Relaxed structures from a DFT study of an O vacancy near the interface of orthorhombic Hf0.5Zr0.5O2(100) on amorphous SiO2

They can include metastable forms and reference structures, such as a clean host or a free molecule. Learned potentials proposed many of the starting structures, and made any amorphous part.

A periodic cell (Hf25O173Si37Zr25, charge +1, net moment 1 μB), relaxed in r2SCAN:
260
Lattice="11.3069 0 0 0.0483 11.343 0 0 0 25.8547" pbc="T T T"
O 9.733 7.951 0.023
O 3.048 5.856 0.096
O 11.186 10.234 0.058
O 6.721 1.037 0.203
O 5.019 7.623 0.225
O 7.314 8.848 0.215
O 9.264 1.948 0.301
O 0.425 6.769 0.315
O 2.453 10.893 0.33
Zr 2.395 1.816 0.972
Zr 9.119 4.135 0.959
Hf 1.125 4.959 0.993
Hf 3.57 9.274 1.001
Zr 11.313 8.576 1.229
Zr 6.83 10.643 1.289
Hf 10.44 0.613 1.434
Hf 5.949 2.735 1.439
Zr 4.651 5.924 1.415
Hf 8.244 7.391 1.378
O 8.787 10.765 1.745
O 4.234 1.661 1.794
O 10.915 3.717 1.849
O 6.633 6.158 1.824
O 1.897 8.459 1.883
O 5.285 10.094 2.409
O 0.902 1.09 2.462
O 7.673 3.321 2.466
O 2.006 3.393 2.461
O 3.103 5.59 2.625
O 8.905 5.608 2.582
O 4.193 7.857 2.624
O 9.887 7.936 2.57
O 11.022 10.238 2.691
O 6.443 1.071 2.758
O 5.227 4.123 2.88
O 0.677 6.179 2.944
O 7.457 8.704 2.913
O 2.985 10.773 3.028
O 9.771 1.629 3.108
Zr 4.559 0.515 3.646
Zr 0.234 2.854 3.644
Zr 2.411 7.356 3.644
Zr 7.079 5.133 3.67
Zr 9.262 9.706 3.733
Hf 3.392 4.094 4.027
Hf 10.298 6.318 4.037
Hf 5.651 8.612 3.97
Hf 1.233 10.9 3.996
Hf 7.947 1.815 4.055
O 5.811 6.539 4.428
O 3.499 2.022 4.467
O 10.319 4.254 4.523
O 1.225 8.81 4.491
O 8.063 11.104 4.513
O 0.496 1.293 5.047
O 5.056 10.352 5.04
O 7.275 3.57 5.061
O 2.746 5.826 5.116
O 9.558 8.105 5.064
O 1.666 3.57 5.238
O 8.457 5.842 5.219
O 3.931 8.098 5.239
O 10.7 10.397 5.279
O 6.182 1.305 5.356
O 4.687 4.265 5.681
O 0.18 6.537 5.725
O 6.954 8.812 5.652
O 2.476 11.102 5.712
O 9.161 2.026 5.765
Zr 2.3 1.817 6.313
Zr 9.099 4.097 6.324
Zr 4.567 6.359 6.289
Zr 0.063 8.647 6.295
Zr 6.844 10.902 6.313
Hf 10.36 0.645 6.639
Hf 8.114 7.44 6.609
Hf 3.642 9.695 6.627
Hf 5.845 2.893 6.679
Hf 1.354 5.149 6.678
O 6.423 6.235 7.093
O 1.924 8.567 7.12
O 4.13 1.751 7.193
O 10.942 3.986 7.171
O 8.676 10.841 7.17
O 0.826 1.139 7.618
O 9.888 7.965 7.65
O 7.617 3.443 7.726
O 3.144 5.67 7.691
O 5.399 10.245 7.672
O 8.773 5.704 7.847
O 11.03 10.233 7.84
O 1.985 3.409 7.95
O 4.278 7.991 7.853
O 6.52 1.172 7.993
O 7.503 8.576 8.315
O 9.759 1.765 8.428
O 5.225 3.969 8.42
O 0.749 6.277 8.351
O 3.057 10.825 8.377
Zr 6.935 5.234 8.931
Zr 2.506 7.447 8.895
Zr 9.207 9.754 8.909
Zr 4.743 0.655 8.992
Zr 0.173 2.9 8.98
Hf 10.206 6.439 9.198
Hf 1.214 10.843 9.167
Hf 5.694 8.721 9.305
Hf 7.926 1.942 9.372
Hf 3.417 4.052 9.374
O 1.201 8.783 9.645
O 5.688 6.624 9.679
O 10.301 4.374 9.828
O 3.517 1.983 9.998
O 8.269 11.291 9.966
O 0.615 1.23 10.134
O 9.604 8.173 10.24
O 2.721 5.84 10.266
O 5.14 10.476 10.279
O 7.295 3.721 10.421
O 8.406 5.998 10.408
O 10.706 10.399 10.376
O 3.889 8.22 10.538
O 1.596 3.561 10.648
O 6.18 1.472 10.65
O 7.027 8.969 10.933
O 11.307 6.564 11.029
O 4.66 4.314 11.06
O 2.249 10.853 11.13
O 9.162 2.223 11.154
Zr 2.173 1.569 11.547
Zr 9.036 4.301 11.515
Zr 4.449 6.423 11.466
Zr 0.146 8.687 11.464
Hf 10.012 0.435 11.69
Zr 6.747 10.977 11.707
Hf 8.244 7.585 11.85
Hf 1.226 5.286 11.88
Hf 5.9 3.062 12.141
O 6.385 6.411 12.159
O 1.848 8.24 12.284
Hf 3.366 9.535 12.321
O 10.861 4.01 12.537
O 0.27 1.502 12.639
O 8.478 11.126 12.601
O 3.009 5.821 12.855
O 9.898 8.214 12.894
O 3.482 0.99 12.975
O 8.78 5.838 13.003
O 10.998 10.353 12.957
O 5.184 10.399 13.114
O 6.092 1.285 13.166
O 7.449 3.839 13.241
O 4.617 7.777 13.186
O 1.888 3.292 13.295
Si 0.272 2.892 13.446
O 7.292 8.331 13.529
O 4.525 3.433 13.593
Si 6.11 7.277 13.577
Si 4.801 0.512 13.811
O 0.799 5.875 13.798
Si 10.354 9.305 14.034
Si 7.815 5.184 14.161
O 2.71 9.883 14.174
Si 2.28 6.136 14.348
Si 3.158 3.519 14.412
O 6.495 6.063 14.624
O 0.325 8.728 14.822
O 11.02 2.689 14.898
O 9.227 9.634 15.142
O 2.887 4.897 15.202
O 2.559 7.46 15.202
Si 1.893 8.942 15.188
O 4.752 0.666 15.434
O 2.854 2.35 15.493
O 8.706 4.989 15.487
O 0.373 0.291 15.991
Si 11.064 1.76 16.223
Si 4.093 1.828 16.392
O 9.54 7.364 16.429
O 5.058 3.143 16.545
O 9.518 1.556 16.646
Si 9.241 8.954 16.631
Si 9.431 5.779 16.718
O 1.816 9.555 16.703
O 10.824 5.017 17.047
Si 0.577 10.492 17.16
O 0.557 2.628 17.328
O 7.501 3.072 17.341
O 7.816 9.156 17.422
O 10.483 9.676 17.407
Si 6.036 3.578 17.759
O 3.659 1.405 17.9
Si 8.706 2.177 17.896
Si 11.103 3.82 18.122
O 6.093 5.161 18.133
O 8.642 5.584 18.096
O 0.908 11.308 18.519
O 8.075 0.968 18.748
O 9.749 3.118 18.718
Si 7.109 8.92 18.89
Si 7.339 5.812 18.982
O 5.549 2.757 19.065
O 5.498 9.095 19.175
O 0.704 4.343 19.325
O 7.314 7.38 19.288
Si 4.244 1.852 19.365
O 1.315 6.918 19.696
O 7.847 9.937 19.909
Si 8.477 0.051 20.01
Si 0.349 10.95 19.992
O 0.575 9.375 20.144
O 10.105 11.27 20.095
O 4.693 0.53 20.155
O 3.297 2.658 20.429
O 7.482 5.04 20.387
Si 1.198 5.445 20.363
O 3.125 8.75 20.416
Si 1.598 8.24 20.595
Si 4.734 8.812 20.598
O 2.665 5.112 20.927
O 1.031 0.457 21.141
O 5.101 4.352 21.248
O 8.01 0.81 21.336
O 5.247 7.448 21.318
Si 3.583 3.912 21.45
Si 4.701 0.158 21.734
Si 6.623 4.602 21.674
O 0.219 5.518 21.659
O 5.117 9.939 21.708
O 1.172 7.91 22.132
O 7.271 3.244 22.237
O 3.283 0.374 22.428
Si 7.248 1.653 22.439
Si 1.71 0.627 22.577
O 5.742 1.085 22.556
O 6.579 5.769 22.805
Si 0.522 6.593 22.837
Si 5.534 7.009 22.849
O 3.368 3.686 23.054
O 1.423 2.095 23.201
O 4.16 6.636 23.604
O 10.473 6.761 23.696
O 6.216 8.209 23.724
O 1.206 10.89 23.671
O 8.064 1.425 23.826
O 1.673 6.13 23.868
Si 2.523 2.846 24.156
Si 2.916 6.847 24.634
O 3.383 1.79 25.018
O 2.733 8.368 25.17
Si 5.926 8.66 25.225
Si 7.871 1.92 25.317
Si 10.248 6.425 25.275
Si 1.113 11.072 25.256
O 1.852 3.552 25.523
O 10.712 4.79 25.555
O 5.232 10.076 25.619
O 7.29 3.403 25.708
O 0.572 1.199 25.781
O 8.664 5.884 25.795

A periodic cell (Hf25O173Si37Zr25, charge +1, net moment 1 μB), relaxed in r2SCAN:
260
Lattice="11.3069 0 0 0.0483 11.343 0 0 0 25.8547" pbc="T T T"
O 9.687 7.831 0.036
O 11.123 10.226 0.062
O 6.127 7.396 0.229
O 2.417 10.828 0.194
O 6.647 0.953 0.255
O 9.182 1.905 0.305
O 0.437 6.73 0.383
Zr 9.017 4.108 0.933
Zr 2.338 1.849 0.979
Hf 0.984 4.907 1.181
Zr 11.193 8.536 1.248
Hf 3.55 9.458 1.219
Zr 4.702 6.151 1.294
Hf 8.032 7.252 1.255
Zr 6.849 10.567 1.369
Hf 10.399 0.635 1.478
Hf 5.917 2.614 1.535
O 6.652 5.722 1.736
O 4.145 1.586 1.828
O 1.823 8.52 1.849
O 10.853 3.614 1.881
O 8.756 10.872 1.883
O 2.929 5.636 2.271
O 0.885 1.056 2.487
O 7.638 3.232 2.523
O 1.93 3.363 2.511
O 8.975 5.526 2.464
O 4.22 7.858 2.542
O 5.192 10.151 2.466
O 9.743 7.944 2.57
O 5.035 4.089 2.684
O 7.32 8.794 2.745
O 10.974 10.22 2.689
O 6.356 1.082 2.829
O 0.584 6.183 2.978
O 2.922 10.702 2.982
O 9.757 1.6 3.181
Zr 2.335 7.341 3.543
Zr 4.485 0.502 3.723
Zr 0.151 2.828 3.714
Zr 7.042 5.122 3.651
Zr 9.211 9.703 3.715
Hf 3.337 4.109 3.909
Hf 10.148 6.344 4.015
Hf 5.632 8.607 3.989
Hf 1.171 10.874 4.001
Hf 7.917 1.8 4.104
O 5.712 6.538 4.368
O 3.457 2.063 4.451
O 10.268 4.25 4.537
O 1.179 8.779 4.464
O 7.997 11.08 4.54
O 2.721 5.812 4.953
O 0.472 1.263 5.08
O 7.258 3.54 5.116
O 9.491 8.109 5.075
O 5.036 10.333 5.069
O 1.624 3.57 5.238
O 8.431 5.819 5.24
O 3.864 8.104 5.185
O 10.67 10.38 5.27
O 6.125 1.288 5.38
O 4.659 4.255 5.596
O 6.927 8.782 5.618
O 2.514 11.121 5.642
O 0.123 6.534 5.699
O 9.149 2.006 5.787
Zr 4.532 6.341 6.211
Zr 2.277 1.836 6.308
Zr 9.057 4.084 6.335
Zr 11.33 8.616 6.28
Zr 6.816 10.897 6.333
Hf 1.288 5.147 6.627
Hf 8.08 7.422 6.61
Hf 3.611 9.678 6.617
Hf 10.343 0.623 6.658
Hf 5.809 2.909 6.663
O 6.378 6.213 7.062
O 1.886 8.576 7.097
O 4.098 1.759 7.191
O 10.914 3.981 7.178
O 8.652 10.828 7.173
O 0.817 1.123 7.627
O 3.079 5.684 7.585
O 9.856 7.949 7.649
O 7.582 3.43 7.749
O 5.367 10.23 7.678
O 4.249 7.979 7.825
O 11.004 10.217 7.838
O 1.955 3.407 7.942
O 8.735 5.694 7.851
O 6.49 1.16 7.991
O 0.715 6.276 8.326
O 7.467 8.569 8.297
O 9.742 1.753 8.434
O 5.181 3.988 8.389
O 3.027 10.82 8.354
Zr 6.906 5.225 8.923
Zr 2.478 7.425 8.854
Zr 9.179 9.741 8.908
Zr 4.716 0.64 8.984
Zr 0.153 2.892 8.978
Hf 10.182 6.428 9.192
Hf 1.191 10.836 9.162
Hf 5.659 8.713 9.296
Hf 7.899 1.934 9.37
Hf 3.39 4.024 9.361
O 1.194 8.774 9.631
O 5.669 6.621 9.665
O 10.289 4.366 9.832
O 3.488 1.972 9.987
O 8.235 11.278 9.95
O 0.578 1.218 10.149
O 2.71 5.819 10.224
O 9.588 8.161 10.233
O 5.105 10.466 10.284
O 7.272 3.716 10.422
O 8.386 5.989 10.403
O 10.682 10.387 10.368
O 3.868 8.202 10.519
O 6.157 1.464 10.645
O 1.571 3.547 10.644
O 7.01 8.961 10.915
O 4.644 4.296 11.043
O 11.298 6.557 11.015
O 9.141 2.214 11.15
O 2.238 10.85 11.12
Zr 4.437 6.406 11.443
Zr 0.14 8.677 11.447
Zr 2.152 1.562 11.548
Zr 9.021 4.292 11.511
Hf 10.017 0.436 11.684
Zr 6.74 10.969 11.696
Hf 8.235 7.582 11.841
Hf 1.204 5.271 11.87
Hf 5.896 3.057 12.136
O 6.373 6.395 12.146
O 1.839 8.24 12.275
Hf 3.366 9.523 12.293
O 10.841 4 12.561
O 8.477 11.112 12.581
O 0.256 1.503 12.663
O 2.989 5.817 12.825
O 9.895 8.218 12.886
O 11.015 10.352 12.937
O 3.48 1.008 12.962
O 8.775 5.842 12.985
O 5.172 10.397 13.1
O 6.087 1.281 13.164
O 7.455 3.835 13.238
O 4.608 7.764 13.166
O 1.887 3.299 13.28
Si 0.274 2.894 13.472
O 7.279 8.325 13.514
O 4.531 3.451 13.584
Si 6.101 7.264 13.563
Si 4.79 0.508 13.8
O 0.789 5.878 13.787
Si 10.373 9.31 14.016
O 2.716 9.891 14.149
Si 7.825 5.184 14.152
Si 2.274 6.145 14.324
Si 3.16 3.534 14.393
O 6.503 6.058 14.617
O 0.34 8.736 14.812
O 11.101 2.701 14.953
O 9.264 9.668 15.129
O 2.889 4.912 15.18
O 2.57 7.466 15.173
Si 1.909 8.95 15.17
O 4.729 0.656 15.425
O 2.859 2.372 15.478
O 8.748 4.999 15.457
O 0.465 0.332 16.101
Si 11.144 1.799 16.3
Si 4.091 1.835 16.375
O 9.559 7.386 16.412
O 5.1 3.113 16.526
Si 9.287 8.982 16.613
O 9.595 1.588 16.711
Si 9.463 5.796 16.69
O 1.854 9.541 16.693
O 10.858 5.049 17.056
Si 0.64 10.476 17.212
O 0.612 2.683 17.413
O 7.535 3.054 17.372
O 7.861 9.235 17.378
O 10.533 9.675 17.412
Si 6.059 3.549 17.757
O 3.616 1.452 17.881
Si 8.763 2.204 17.949
O 8.645 5.578 18.041
O 6.092 5.136 18.11
Si 11.137 3.889 18.174
O 1.002 11.184 18.621
O 8.153 0.992 18.813
O 9.785 3.177 18.764
Si 7.157 8.969 18.834
Si 7.342 5.827 18.916
O 5.55 2.729 19.059
O 7.302 7.404 19.143
O 5.561 9.228 19.121
Si 4.207 1.875 19.35
O 0.709 4.459 19.381
O 1.294 7.014 19.856
O 7.937 9.914 19.893
Si 8.54 0.036 20.051
O 4.552 0.516 20.124
Si 0.425 10.983 20.115
O 10.169 11.256 20.147
O 7.528 5.081 20.33
O 3.328 2.709 20.45
Si 1.32 5.498 20.426
O 3.243 8.739 20.444
O 0.707 9.47 20.543
Si 4.848 8.906 20.561
O 2.862 5.197 20.791
Si 1.731 8.272 20.788
O 1.051 0.664 21.162
O 5.518 7.571 21.195
O 5.212 4.331 21.318
O 8.027 0.755 21.386
Si 3.668 3.971 21.442
Si 4.665 0.223 21.715
Si 6.744 4.635 21.658
O 5.176 10.028 21.699
O 0.547 5.427 21.855
O 7.425 3.276 22.193
O 1.491 7.83 22.34
O 5.698 1.246 22.429
Si 7.254 1.689 22.411
O 3.274 0.376 22.493
Si 1.711 0.725 22.621
O 6.753 5.852 22.741
Si 5.761 7.135 22.728
O 3.355 3.789 23.04
Si 0.831 6.511 23.032
O 1.473 2.168 23.313
O 4.302 6.81 23.334
O 6.369 8.355 23.618
O 1.11 10.961 23.644
O 7.945 1.41 23.85
O 10.72 6.702 23.772
O 1.952 6.057 24.128
Si 2.582 2.969 24.219
Si 3.431 6.477 24.64
O 3.453 1.922 25.088
Si 6.243 8.728 25.166
Si 1.019 11.084 25.239
Si 10.269 6.349 25.298
Si 7.767 1.856 25.353
O 4.129 5.254 25.481
O 1.895 3.652 25.616
O 10.693 4.731 25.629
O 8.634 5.795 25.653
O 0.547 1.214 25.806
O 7.151 3.325 25.772
O 3.486 7.644 25.795
O 7.62 9.302 25.828
O 5.18 9.818 25.755

A periodic cell (Hf25O173Si37Zr25, net moment 2 μB), relaxed in r2SCAN:
260
Lattice="11.3069 0 0 0.0483 11.343 0 0 0 25.8547" pbc="T T T"
O 9.713 7.976 0.011
O 11.191 10.263 0.04
O 3.002 5.853 0.101
O 6.701 1.038 0.158
O 5.003 7.57 0.216
O 7.292 8.847 0.237
O 9.261 1.929 0.292
O 0.384 6.767 0.311
O 2.464 10.892 0.35
Zr 2.443 1.866 0.96
Zr 9.078 4.133 0.952
Hf 1.087 4.95 0.953
Hf 3.571 9.263 1.035
Zr 11.308 8.599 1.198
Zr 4.688 5.776 1.35
Zr 6.832 10.678 1.278
Hf 10.461 0.63 1.429
Hf 5.887 2.772 1.387
Hf 8.239 7.415 1.411
O 8.797 10.769 1.733
O 4.25 1.532 1.777
O 10.892 3.7 1.825
O 6.604 6.288 1.932
O 1.874 8.433 1.875
O 5.321 10.094 2.415
O 0.93 1.103 2.465
O 7.682 3.343 2.455
O 1.993 3.43 2.452
O 8.902 5.622 2.579
O 9.915 7.943 2.567
O 6.466 1.082 2.739
O 3.183 5.609 2.662
O 4.178 7.915 2.65
O 11.037 10.251 2.678
O 5.232 4.076 2.929
O 0.695 6.137 2.942
O 7.494 8.727 2.955
O 2.999 10.716 3.044
O 9.779 1.629 3.108
Zr 4.575 0.513 3.625
Zr 0.242 2.862 3.625
Zr 2.431 7.351 3.625
Zr 7.077 5.138 3.659
Zr 9.274 9.722 3.723
Hf 7.941 1.833 4.027
Hf 3.396 4.102 4.026
Hf 10.313 6.317 4.021
Hf 5.657 8.6 3.96
Hf 1.249 10.901 3.983
O 3.478 2.01 4.451
O 10.316 4.254 4.517
O 5.816 6.537 4.48
O 1.225 8.805 4.492
O 8.078 11.12 4.515
O 0.5 1.3 5.043
O 5.066 10.342 5.038
O 7.276 3.574 5.068
O 2.741 5.834 5.135
O 9.567 8.111 5.059
O 1.664 3.575 5.239
O 8.461 5.847 5.216
O 6.175 1.31 5.342
O 3.937 8.097 5.255
O 10.708 10.404 5.274
O 4.678 4.264 5.702
O 0.172 6.532 5.731
O 6.964 8.822 5.671
O 2.473 11.098 5.721
O 9.161 2.033 5.764
Zr 2.304 1.818 6.293
Zr 9.104 4.099 6.309
Zr 4.574 6.361 6.286
Zr 0.072 8.649 6.275
Zr 6.849 10.905 6.292
Hf 10.364 0.652 6.619
Hf 8.123 7.444 6.596
Hf 3.651 9.694 6.615
Hf 5.853 2.895 6.668
Hf 1.361 5.152 6.671
O 6.431 6.243 7.111
O 1.928 8.566 7.125
O 4.134 1.752 7.188
O 10.946 3.986 7.17
O 8.679 10.848 7.17
O 0.825 1.145 7.612
O 9.891 7.972 7.649
O 7.622 3.449 7.729
O 3.147 5.669 7.706
O 5.404 10.25 7.668
O 8.782 5.706 7.846
O 11.037 10.235 7.831
O 1.99 3.409 7.948
O 4.282 7.996 7.863
O 6.526 1.176 7.988
O 7.511 8.579 8.328
O 9.763 1.767 8.432
O 5.233 3.97 8.425
O 0.752 6.281 8.354
O 3.063 10.828 8.38
Zr 6.94 5.241 8.922
Zr 2.507 7.453 8.888
Zr 9.216 9.76 8.893
Zr 4.744 0.659 8.975
Zr 0.175 2.904 8.966
Hf 10.208 6.447 9.189
Hf 1.216 10.849 9.151
Hf 5.7 8.727 9.297
Hf 7.928 1.95 9.361
Hf 3.42 4.064 9.359
O 1.205 8.789 9.648
O 5.691 6.63 9.687
O 10.305 4.379 9.828
O 3.523 1.989 9.995
O 8.275 11.297 9.973
O 0.625 1.234 10.126
O 9.606 8.181 10.242
O 2.723 5.848 10.271
O 5.149 10.482 10.272
O 7.297 3.726 10.425
O 8.408 6.005 10.408
O 10.71 10.406 10.37
O 3.891 8.228 10.548
O 6.184 1.479 10.645
O 1.597 3.568 10.643
O 7.022 8.972 10.946
O 11.309 6.572 11.028
O 4.659 4.319 11.061
O 2.255 10.857 11.129
O 9.163 2.23 11.155
Zr 2.178 1.576 11.53
Zr 9.042 4.306 11.506
Zr 4.455 6.428 11.462
Zr 0.145 8.694 11.456
Hf 10.005 0.439 11.68
Zr 6.75 10.984 11.695
Hf 8.245 7.589 11.845
Hf 1.23 5.292 11.868
Hf 5.905 3.068 12.125
O 6.391 6.408 12.164
O 1.844 8.249 12.292
Hf 3.367 9.537 12.309
O 10.864 4.016 12.533
O 0.27 1.505 12.63
O 8.479 11.129 12.603
O 3.009 5.827 12.852
O 9.899 8.216 12.893
O 3.48 1.002 12.973
O 8.785 5.84 13.004
O 10.994 10.36 12.955
O 5.181 10.405 13.106
O 6.094 1.291 13.158
O 7.451 3.839 13.242
O 4.622 7.775 13.192
O 1.893 3.296 13.286
Si 0.278 2.895 13.432
O 7.298 8.326 13.538
O 4.532 3.439 13.592
Si 6.114 7.275 13.579
Si 4.801 0.52 13.798
O 0.797 5.878 13.794
Si 10.351 9.31 14.028
Si 7.817 5.184 14.156
O 2.714 9.887 14.174
Si 2.278 6.141 14.341
Si 3.161 3.525 14.401
O 6.497 6.06 14.628
O 0.32 8.739 14.825
O 11.035 2.699 14.89
O 9.221 9.631 15.14
O 2.886 4.9 15.196
O 2.552 7.462 15.202
Si 1.892 8.947 15.181
O 4.757 0.675 15.424
O 2.853 2.357 15.486
O 8.705 4.99 15.488
O 0.371 0.292 15.981
Si 11.066 1.764 16.208
Si 4.094 1.834 16.378
O 9.537 7.363 16.438
O 5.051 3.154 16.539
O 9.515 1.563 16.617
Si 9.235 8.953 16.628
Si 9.426 5.776 16.72
O 1.812 9.558 16.699
O 10.819 5.012 17.051
Si 0.572 10.494 17.15
O 0.55 2.624 17.326
O 7.496 3.072 17.319
O 7.808 9.152 17.423
O 10.476 9.681 17.401
Si 6.036 3.582 17.75
O 3.667 1.401 17.887
Si 8.697 2.168 17.869
Si 11.09 3.811 18.122
O 6.096 5.162 18.135
O 8.642 5.578 18.103
O 0.895 11.317 18.509
O 8.068 0.948 18.706
O 9.735 3.102 18.706
Si 7.094 8.914 18.89
Si 7.34 5.809 18.991
O 5.558 2.754 19.053
O 5.48 9.071 19.172
O 0.674 4.327 19.338
O 7.318 7.378 19.293
Si 4.252 1.849 19.352
O 1.281 6.904 19.687
O 7.816 9.944 19.906
Si 8.46 0.053 19.988
Si 0.333 10.94 19.977
O 4.713 0.532 20.141
O 0.564 9.364 20.1
O 10.086 11.253 20.074
O 3.296 2.658 20.401
O 7.478 5.041 20.399
Si 1.176 5.436 20.366
O 3.106 8.721 20.408
Si 1.571 8.228 20.582
Si 4.714 8.793 20.599
O 2.655 5.109 20.898
O 1.005 0.429 21.139
O 5.091 4.355 21.224
O 8 0.843 21.296
O 5.236 7.44 21.328
Si 3.573 3.912 21.429
Si 4.697 0.155 21.721
Si 6.605 4.601 21.68
O 0.209 5.511 21.668
O 5.089 9.931 21.696
O 1.123 7.918 22.113
O 7.244 3.24 22.244
O 3.272 0.397 22.384
Si 7.246 1.647 22.436
Si 1.699 0.63 22.567
O 5.748 1.059 22.553
O 6.552 5.76 22.815
Si 0.493 6.601 22.843
Si 5.511 7.006 22.868
O 3.349 3.688 23.024
O 1.394 2.11 23.148
O 4.132 6.632 23.607
O 10.438 6.766 23.69
O 6.201 8.201 23.738
O 1.231 10.905 23.681
O 8.082 1.405 23.804
O 1.651 6.158 23.864
Si 2.487 2.853 24.123
Si 2.894 6.858 24.655
O 3.348 1.783 24.96
O 2.714 8.378 25.178
Si 7.875 1.905 25.299
Si 10.204 6.439 25.277
Si 5.905 8.631 25.253
Si 1.143 11.095 25.271
O 1.814 3.575 25.462
O 10.666 4.797 25.532
O 5.206 10.047 25.633
O 7.312 3.395 25.651
O 0.596 1.221 25.786
O 8.624 5.908 25.814
